Relaxed crystal structures

LiZrAs (P4/nmm), relaxed in r2SCAN+D4:
{"group": "P4/nmm", "origin": 2, "cell": {"a": 3.73, "c": 7.274}, "sites": [["Li", "2a", 0.75, 0.25, 0], ["Zr", "2c", 0.25, 0.25, 0.3714], ["As", "2c", 0.25, 0.25, 0.7578]]}

LaZrPt (P4/nmm), relaxed in r2SCAN+D4:
{"group": "P4/nmm", "origin": 2, "cell": {"a": 4.747, "c": 6.856}, "sites": [["La", "2c", 0.25, 0.25, 0.3811], ["Zr", "2a", 0.75, 0.25, 0], ["Pt", "2c", 0.25, 0.25, 0.8089]]}

ZrGeSb (P4/nmm), relaxed in r2SCAN+D4:
{"group": "P4/nmm", "origin": 2, "cell": {"a": 3.811, "c": 8.675}, "sites": [["Zr", "2c", 0.25, 0.25, 0.2494], ["Ge", "2a", 0.75, 0.25, 0], ["Sb", "2c", 0.25, 0.25, 0.6105]]}

ZrSiTe (P4/nmm), relaxed in LDA:
{"group": "P4/nmm", "origin": 2, "cell": {"a": 3.682, "c": 8.979}, "sites": [["Zr", "2c", 0.25, 0.25, 0.2331], ["Si", "2a", 0.75, 0.25, 0], ["Te", "2c", 0.25, 0.25, 0.6317]]}

LiZrSb (P4/nmm), relaxed in r2SCAN+D4:
{"group": "P4/nmm", "origin": 2, "cell": {"a": 3.927, "c": 7.827}, "sites": [["Li", "2a", 0.75, 0.25, 0], ["Zr", "2c", 0.25, 0.25, 0.3816], ["Sb", "2c", 0.25, 0.25, 0.7582]]}

LiZrGe (P4/nmm), relaxed in r2SCAN+D4:
{"group": "P4/nmm", "origin": 2, "cell": {"a": 3.788, "c": 7.301}, "sites": [["Li", "2a", 0.75, 0.25, 0], ["Zr", "2c", 0.25, 0.25, 0.3645], ["Ge", "2c", 0.25, 0.25, 0.7468]]}

ZrVSi (P4/nmm), relaxed in r2SCAN+D4:
{"group": "P4/nmm", "origin": 2, "cell": {"a": 3.67, "c": 7.219}, "sites": [["Zr", "2c", 0.25, 0.25, 0.3593], ["V", "2a", 0.75, 0.25, 0], ["Si", "2c", 0.25, 0.25, 0.7558]]}

LaZrIr (P4/nmm), relaxed in r2SCAN+D4:
{"group": "P4/nmm", "origin": 2, "cell": {"a": 4.708, "c": 6.669}, "sites": [["La", "2c", 0.25, 0.25, 0.3776], ["Zr", "2a", 0.75, 0.25, 0], ["Ir", "2c", 0.25, 0.25, 0.8005]]}

LaZrRh (P4/nmm), relaxed in r2SCAN+D4:
{"group": "P4/nmm", "origin": 2, "cell": {"a": 4.716, "c": 6.616}, "sites": [["La", "2c", 0.25, 0.25, 0.3828], ["Zr", "2a", 0.75, 0.25, 0], ["Rh", "2c", 0.25, 0.25, 0.8056]]}

LaLuPt (P4/nmm), relaxed in r2SCAN+D4:
{"group": "P4/nmm", "origin": 2, "cell": {"a": 4.77, "c": 6.976}, "sites": [["La", "2c", 0.25, 0.25, 0.3824], ["Lu", "2a", 0.75, 0.25, 0], ["Pt", "2c", 0.25, 0.25, 0.7851]]}
